Relaxed structures from a DFT study of these cases:
- Ni in place of one Ti atom 1.3 Å below the Al-terminated γ-TiAl(110) surface; indices of the four-atom cell
- Ni in place of one Ti atom 4.2 Å below the Al-terminated γ-TiAl(110) surface; indices of the four-atom cell

They can include metastable forms, forms that only their symmetry keeps from distorting, and reference structures, such as a clean host or a free molecule. Many lattices were held, and may come from another functional. Learned potentials proposed many of the starting structures, and made any amorphous part.

A slab (30 Al, 1 Ni and 23 Ti atoms), relaxed in rev-vdW-DF2 with the first 18 atoms held:
54
Lattice="8.5959 0 0 -2.7507 7.9604 0 0 0 24.7" pbc="T T F"
Al 4.298 0 5.5
Al -0.459 1.327 5.5
Al 3.381 2.654 5.5
Al -1.375 3.98 5.5
Al 2.464 5.307 5.5
Al -2.292 6.634 5.5
Ti 1.92 0.663 6.904
Ti 5.759 1.99 6.904
Ti 1.003 3.317 6.904
Ti 4.842 4.644 6.904
Ti 0.086 5.97 6.904
Ti 3.925 7.297 6.904
Al 4.298 0 8.307
Al -0.459 1.327 8.307
Al 3.381 2.654 8.307
Al -1.375 3.98 8.307
Al 2.464 5.307 8.307
Al -2.292 6.634 8.307
Ti 1.922 0.662 9.716
Ti 5.767 1.993 9.74
Ti 4.835 4.64 9.74
Ti 0.084 5.971 9.715
Ti 3.926 7.297 9.721
Ti 1.003 3.317 9.757
Al 4.309 0.009 11.103
Al -0.46 1.337 11.123
Al 3.38 2.656 11.129
Al -1.373 3.977 11.129
Al 2.467 5.296 11.123
Al 6.293 6.624 11.103
Ti 1.911 0.653 12.453
Ti 5.789 1.999 12.538
Ti 4.814 4.633 12.537
Ti 0.096 5.978 12.453
Ti 3.926 7.296 12.482
Ti 1.004 3.316 12.612
Al -0.463 1.338 13.933
Al 3.36 2.667 13.935
Al -1.353 3.964 13.934
Al 2.47 5.293 13.933
Al 6.298 6.634 13.889
Al 1.555 7.957 13.889
Ti 1.924 0.675 15.212
Ti 0.084 5.954 15.212
Ti 3.926 7.294 15.348
Ti 5.638 1.976 15.411
Ni 1.005 3.314 15.385
Ti 4.967 4.653 15.411
Al -0.37 1.413 16.588
Al 3.226 2.695 16.602
Al -1.215 3.934 16.6
Al 2.377 5.215 16.588
Al -2.184 6.697 16.621
Al 1.441 7.892 16.621

A slab (30 Al, 1 Ni and 23 Ti atoms), relaxed in rev-vdW-DF2 with the first 18 atoms held:
54
Lattice="8.5959 0 0 -2.7507 7.9604 0 0 0 24.7" pbc="T T F"
Al 4.298 0 5.5
Al -0.459 1.327 5.5
Al 3.381 2.654 5.5
Al -1.375 3.98 5.5
Al 2.464 5.307 5.5
Al -2.292 6.634 5.5
Ti 1.92 0.663 6.904
Ti 5.759 1.99 6.904
Ti 1.003 3.317 6.904
Ti 4.842 4.644 6.904
Ti 0.086 5.97 6.904
Ti 3.925 7.297 6.904
Al 4.298 0 8.307
Al -0.459 1.327 8.307
Al 3.381 2.654 8.307
Al -1.375 3.98 8.307
Al 2.464 5.307 8.307
Al -2.292 6.634 8.307
Ti 1.964 0.676 9.748
Ti 0.959 3.303 9.748
Ti 4.856 4.652 9.702
Ti 0.086 5.97 9.715
Ti 3.912 7.288 9.702
Ti 5.76 1.99 9.765
Al 4.32 0.038 11.137
Al 8.086 1.348 11.124
Al 3.433 2.631 11.125
Al 7.199 3.943 11.136
Al 2.48 5.319 11.097
Al 6.288 6.62 11.097
Ti 1.805 0.648 12.478
Ti 1.115 3.332 12.478
Ti 4.838 4.595 12.476
Ti 0.085 5.971 12.483
Ti 3.929 7.345 12.476
Ni 5.759 1.995 12.555
Al 4.327 0.036 13.855
Al 8.084 1.348 13.862
Al 3.433 2.632 13.861
Al 7.191 3.945 13.856
Al 2.483 5.324 13.896
Al 6.283 6.617 13.896
Ti 1.959 0.67 15.26
Ti 5.759 1.99 15.287
Ti 0.962 3.31 15.261
Ti 4.847 4.661 15.342
Ti 0.085 5.97 15.307
Ti 3.92 7.279 15.342
Al 4.29 0.006 16.604
Al -0.457 1.324 16.594
Al 3.377 2.656 16.592
Al -1.369 3.975 16.605
Al 2.441 5.287 16.625
Al -2.27 6.654 16.625
